Relaxed structures: I-42d AgGaS2(101) on Fd-3m C(111)

2 cells of AgGaS2(101) on 12 of C(111), with [11-1] along [2-31]; the film is strained by +1.9% and −4.6% in the plane and +1.9% along its normal. The learned potential PET-MAD placed the film on the substrate, for up to three pairs of terminations. DFT then relaxed up to 6 Å on each side of the interface, with the rest of the substrate held and the rest of the film rigid, and the same atoms of each slab alone.

The interface (20 Ag, 168 C, 20 Ga, 12 H and 40 S atoms), relaxed in r2SCAN+rVV10:
260
Lattice="-1.2582 6.5379 0 -10.0658 0 0 0 0 53.76" pbc="T T F"
H -8.806 0.726 7.163
H -6.29 0.726 7.163
H -3.773 0.726 7.163
H -1.257 0.726 7.163
H -10.064 2.905 7.163
H -7.548 2.905 7.163
H -5.031 2.905 7.163
H -2.515 2.905 7.163
H -8.806 5.085 7.163
H -6.29 5.085 7.163
H -3.773 5.085 7.163
H -1.257 5.085 7.163
C -8.807 0.726 8.263
C -6.291 0.726 8.263
C -3.774 0.726 8.263
C -1.258 0.726 8.263
C -10.065 2.905 8.263
C -7.549 2.905 8.263
C -5.032 2.905 8.263
C -2.516 2.905 8.263
C -8.807 5.085 8.263
C -6.291 5.085 8.263
C -3.774 5.085 8.263
C -1.258 5.085 8.263
C -10.065 1.452 8.747
C -7.549 1.452 8.747
C -5.032 1.452 8.747
C -2.516 1.452 8.747
C -8.807 3.631 8.747
C -6.291 3.631 8.747
C -3.774 3.631 8.747
C -1.258 3.631 8.747
C -10.065 5.811 8.747
C -7.549 5.811 8.747
C -5.032 5.811 8.747
C -2.516 5.811 8.747
C -10.066 1.452 10.289
C -7.549 1.452 10.289
C -5.033 1.452 10.289
C -2.516 1.452 10.289
C -8.807 3.632 10.289
C -6.291 3.632 10.289
C -3.775 3.632 10.289
C -1.258 3.632 10.289
C -10.066 5.811 10.289
C -7.549 5.811 10.289
C -5.033 5.811 10.289
C -2.516 5.811 10.289
C -7.549 0 10.801
C -5.033 0 10.801
C -2.516 0 10.801
C 0 0 10.801
C -8.807 2.179 10.801
C -6.291 2.179 10.801
C -3.774 2.179 10.801
C -1.258 2.179 10.801
C -10.066 4.358 10.801
C -7.549 4.358 10.801
C -5.033 4.358 10.801
C -2.516 4.358 10.801
C -7.549 0 12.339
C -5.033 0 12.339
C -2.517 0 12.339
C 0 0 12.339
C -8.808 2.179 12.339
C -6.291 2.179 12.339
C -3.775 2.179 12.339
C -1.258 2.179 12.339
C -10.066 4.359 12.339
C -7.549 4.359 12.339
C -5.033 4.359 12.339
C -2.517 4.359 12.339
C -8.808 0.726 12.852
C -6.291 0.726 12.852
C -3.775 0.726 12.852
C -1.258 0.726 12.852
C -10.066 2.906 12.852
C -7.549 2.906 12.852
C -5.033 2.906 12.852
C -2.517 2.906 12.852
C -8.808 5.085 12.852
C -6.291 5.085 12.852
C -3.775 5.085 12.852
C -1.258 5.085 12.852
C -8.808 0.726 14.393
C -6.291 0.726 14.393
C -3.775 0.726 14.393
C -1.258 0.726 14.393
C -10.066 2.906 14.393
C -7.549 2.906 14.393
C -5.033 2.906 14.393
C -2.517 2.906 14.393
C -8.808 5.085 14.393
C -6.291 5.085 14.393
C -3.775 5.085 14.393
C -1.258 5.085 14.393
C -10.066 1.453 14.907
C -7.549 1.453 14.907
C -5.033 1.453 14.907
C -2.517 1.453 14.907
C -8.808 3.632 14.907
C -6.291 3.632 14.907
C -3.775 3.632 14.907
C -1.258 3.632 14.907
C -10.066 5.811 14.907
C -7.549 5.811 14.907
C -5.033 5.811 14.907
C -2.517 5.811 14.907
C -10.066 1.453 16.448
C -7.549 1.453 16.448
C -5.033 1.453 16.448
C -2.517 1.453 16.448
C -8.808 3.632 16.448
C -6.291 3.632 16.448
C -3.775 3.632 16.448
C -1.258 3.632 16.448
C -10.066 5.811 16.448
C -7.549 5.811 16.448
C -5.033 5.811 16.448
C -2.517 5.811 16.448
C -7.549 0 16.962
C -5.033 0 16.962
C -2.517 0 16.962
C 0 0 16.962
C -8.808 2.179 16.962
C -6.291 2.179 16.962
C -3.775 2.179 16.962
C -1.258 2.179 16.962
C -10.066 4.359 16.962
C -7.549 4.359 16.962
C -5.033 4.359 16.962
C -2.517 4.359 16.962
C -5.033 0 18.496
C -8.806 2.184 18.517
C -6.293 2.186 18.503
C -3.777 2.183 18.504
C -1.257 2.177 18.517
C -10.06 4.358 18.509
C -7.55 4.363 18.54
C -5.039 4.358 18.506
C -2.517 4.355 18.499
C -11.317 6.534 18.503
C -8.811 6.535 18.506
C -3.777 6.534 18.497
C -8.802 0.73 19.015
C -6.295 0.727 18.974
C -3.778 0.733 18.995
C -1.255 0.707 18.979
C -10.062 2.911 19.017
C -7.549 2.914 19.044
C -5.038 2.913 19.024
C -2.518 2.899 19.014
C -6.285 5.093 19.045
C -3.783 5.082 18.991
C -1.25 5.078 18.993
C -8.814 5.084 19.055
C -6.296 0.733 20.465
C -3.779 0.75 20.549
C -3.763 5.096 20.539
C -1.275 5.09 20.533
C -8.808 0.755 20.594
C -10.078 2.909 20.604
C -7.541 2.896 20.646
C -5.024 2.909 20.589
C -2.519 2.908 20.621
C -6.287 5.115 20.648
C -1.255 0.727 20.679
C -8.806 5.106 20.71
C -2.518 5.82 20.892
C -5.051 1.449 21.025
C -10.077 1.468 20.973
C -2.523 1.453 20.976
C -7.515 1.436 21.072
C -8.812 3.61 21.11
C -6.271 3.644 21.125
C -3.767 3.648 21.078
C -1.27 3.642 21.068
C -10.122 5.85 21.091
C -7.539 5.868 21.106
C -4.988 5.861 21.058
Ga -6.095 0.74 22.646
S -10.722 6.051 22.852
S -4.597 6.211 22.866
S -6.208 3.58 22.981
Ga -1.086 3.7 23.052
Ga -4.023 3.957 23.054
S -8.946 3.345 23.171
Ga -8.661 1.236 24.186
S -2.567 3.342 24.642
S -6.615 0.664 24.838
Ag -2.669 0.707 25.29
Ag -7.971 4.781 25.656
S -10.2 1.036 25.874
S -5.521 4.543 25.86
Ag -1.828 5.13 26.402
Ag -5.981 2.292 26.741
S -9.585 4.311 27.446
S -3.843 1.058 27.509
Ga -9.56 2.07 27.877
Ga -5.157 5.339 27.877
S -7.535 1.253 28.518
S -3.131 4.522 28.518
Ga -3.047 2.337 29.181
Ga -8.709 5.606 29.181
S -0.912 1.707 29.616
S -6.574 4.975 29.616
Ag -6.62 2.594 30.446
Ag -2.217 5.862 30.446
S -4.246 1.983 31.088
S -9.908 5.252 31.088
Ag -10.044 2.801 31.678
Ag -5.64 6.07 31.678
S -7.834 1.992 32.58
S -3.43 5.261 32.58
Ga -3.522 3.023 32.986
Ga -9.184 6.292 32.986
S -1.496 2.206 33.627
S -7.159 5.475 33.627
Ga -1.413 0.021 34.29
Ga -7.075 3.289 34.29
S -4.94 2.659 34.725
S -10.602 5.928 34.725
Ag -4.986 0.278 35.556
Ag -10.648 3.546 35.556
S -8.274 2.936 36.197
S -3.87 6.205 36.197
Ag -8.41 0.485 36.787
Ag -4.006 3.754 36.787
S -1.796 2.945 37.689
S -7.458 6.214 37.689
Ga -1.888 0.707 38.096
Ga -7.55 3.976 38.096
S -5.524 3.159 38.736
S -11.186 6.428 38.736
Ga -5.441 0.973 39.399
Ga -1.037 4.242 39.399
S -3.306 0.343 39.834
S -8.968 3.612 39.834
Ag -9.014 1.23 40.665
Ag -4.61 4.499 40.665
S -6.639 0.62 41.306
S -2.236 3.889 41.306
Ag -2.283 1.43 41.858
Ag -7.945 4.699 41.858
S -10.177 0.622 42.827
S -5.773 3.891 42.827
Ga -5.887 1.652 43.195
Ga -1.483 4.921 43.195
S -3.851 0.801 43.781
S -9.513 4.07 43.781
Ga -9.488 1.916 44.618
Ga -5.085 5.185 44.618
S -7.319 1.157 44.914
S -2.916 4.426 44.914
Ag -2.454 1.962 45.439
Ag -8.116 5.23 45.439
Ag -6.544 2.963 46.22
Ag -2.141 6.232 46.22
S -10.371 1.923 46.679
S -5.967 5.192 46.679

The strained slab of I-42d AgGaS2(101) alone (20 Ag, 20 Ga and 40 S atoms), relaxed in r2SCAN+rVV10:
80
Lattice="-1.2582 6.5379 0 -10.0658 0 0 0 0 38.4" pbc="T T F"
S -5.336 3.262 7.065
S -10.997 6.532 7.066
S -3.263 0.206 7.824
S -8.925 3.477 7.825
Ga -5.145 1.348 8.093
Ga -10.806 4.618 8.094
Ga -8.966 1.363 8.666
Ga -4.563 4.631 8.665
S -6.86 0.615 9.301
S -2.457 3.883 9.298
Ag -2.549 1.412 9.906
Ag -8.212 4.683 9.906
S -10.164 1.07 10.621
S -5.76 4.34 10.62
Ag -5.865 1.914 11.23
Ag -1.462 5.18 11.227
S -3.675 1.031 12.128
S -9.338 4.3 12.128
Ga -9.428 2.063 12.533
Ga -5.025 5.332 12.533
S -7.403 1.246 13.174
S -2.999 4.515 13.174
Ga -2.915 2.33 13.837
Ga -8.577 5.599 13.837
S -0.78 1.7 14.272
S -6.442 4.968 14.272
Ag -6.489 2.587 15.102
Ag -2.085 5.855 15.102
S -4.114 1.976 15.744
S -9.776 5.245 15.744
Ag -9.912 2.794 16.334
Ag -5.508 6.063 16.334
S -7.702 1.985 17.236
S -3.299 5.254 17.236
Ga -3.39 3.016 17.642
Ga -9.052 6.285 17.642
S -1.365 2.199 18.283
S -7.027 5.468 18.283
Ga -1.281 0.014 18.946
Ga -6.943 3.283 18.946
S -4.808 2.652 19.381
S -10.47 5.921 19.381
Ag -4.854 0.271 20.211
Ag -10.516 3.539 20.211
S -8.142 2.929 20.853
S -3.738 6.198 20.853
Ag -8.278 0.478 21.443
Ag -3.874 3.747 21.443
S -1.664 2.938 22.345
S -7.326 6.207 22.345
Ga -1.756 0.7 22.752
Ga -7.418 3.969 22.752
S -5.392 3.152 23.392
S -11.054 6.421 23.392
Ga -5.309 0.967 24.055
Ga -0.905 4.235 24.055
S -3.174 0.336 24.49
S -8.836 3.605 24.49
Ag -8.882 1.223 25.321
Ag -4.478 4.492 25.321
S -6.508 0.613 25.962
S -2.104 3.882 25.962
Ag -2.151 1.423 26.514
Ag -7.813 4.692 26.514
S -10.045 0.615 27.483
S -5.641 3.884 27.483
Ga -5.755 1.645 27.851
Ga -1.351 4.914 27.851
S -3.719 0.794 28.437
S -9.381 4.063 28.437
Ga -9.357 1.909 29.274
Ga -4.953 5.178 29.274
S -7.188 1.15 29.57
S -2.784 4.419 29.57
Ag -2.322 1.954 30.095
Ag -7.984 5.223 30.095
Ag -6.412 2.956 30.876
Ag -2.009 6.226 30.876
S -10.239 1.916 31.335
S -5.835 5.185 31.335

The strained slab of I-42d AgGaS2(101) alone (20 Ag, 20 Ga and 40 S atoms), relaxed in r2SCAN+rVV10:
80
Lattice="-1.2582 6.5379 0 -10.0658 0 0 0 0 38.4" pbc="T T F"
S -0.296 0.714 7.058
S -5.957 3.984 7.057
Ag -8.056 0.641 7.483
Ag -3.651 3.91 7.482
Ag -9.74 2.828 8.201
Ag -5.335 6.097 8.201
S -6.172 0.85 8.875
S -1.768 4.118 8.876
Ga -6.211 3.165 9.13
Ga -1.807 6.434 9.131
S -2.592 0.643 9.876
S -8.254 3.912 9.875
Ga -2.692 2.834 10.54
Ga -8.353 6.103 10.54
S -9.232 0.189 10.943
S -4.829 3.458 10.943
Ag -9.149 2.553 11.8
Ag -4.746 5.821 11.801
S -1.478 3.17 12.435
S -7.14 6.439 12.435
Ag -5.746 2.352 13.025
Ag -1.342 5.621 13.025
S -7.956 3.162 13.927
S -3.552 6.431 13.927
Ga -2.202 2.131 14.333
Ga -7.864 5.4 14.333
S -4.228 2.947 14.974
S -9.889 6.216 14.974
Ga -8.715 1.864 15.637
Ga -4.311 5.133 15.637
S -0.784 2.494 16.072
S -6.446 5.763 16.072
Ag -5.142 1.607 16.902
Ag -10.804 4.876 16.902
S -7.516 2.217 17.544
S -3.112 5.486 17.544
Ag -1.718 1.399 18.134
Ag -7.38 4.668 18.134
S -3.928 2.209 19.036
S -9.59 5.478 19.036
Ga -8.24 1.178 19.442
Ga -3.836 4.447 19.442
S -10.266 1.994 20.083
S -5.862 5.263 20.083
Ga -4.687 0.911 20.746
Ga -10.349 4.18 20.746
S -6.822 1.541 21.181
S -2.418 4.81 21.181
Ag -1.114 0.654 22.012
Ag -6.776 3.923 22.012
S -3.488 1.264 22.653
S -9.15 4.533 22.653
Ag -7.756 0.446 23.243
Ag -3.352 3.715 23.243
S -9.966 1.256 24.145
S -5.562 4.525 24.145
Ga -4.212 0.225 24.552
Ga -9.874 3.494 24.552
S -6.238 1.041 25.192
S -1.834 4.311 25.192
Ga -6.322 3.227 25.855
Ga -1.918 6.496 25.855
S -2.794 0.588 26.29
S -8.456 3.857 26.29
Ag -2.795 2.971 27.119
Ag -8.457 6.24 27.119
S -9.565 0.29 27.782
S -5.161 3.559 27.782
Ag -9.162 2.708 28.407
Ag -4.759 5.977 28.407
S -5.794 0.283 29.144
S -1.39 3.552 29.144
Ga -5.864 2.54 29.737
Ga -1.46 5.809 29.737
Ga -2.606 2.123 30.327
Ga -8.268 5.392 30.327
S -7.878 3.219 30.53
S -3.474 6.488 30.53
S -4.357 2.908 31.356
S -10.019 6.177 31.356
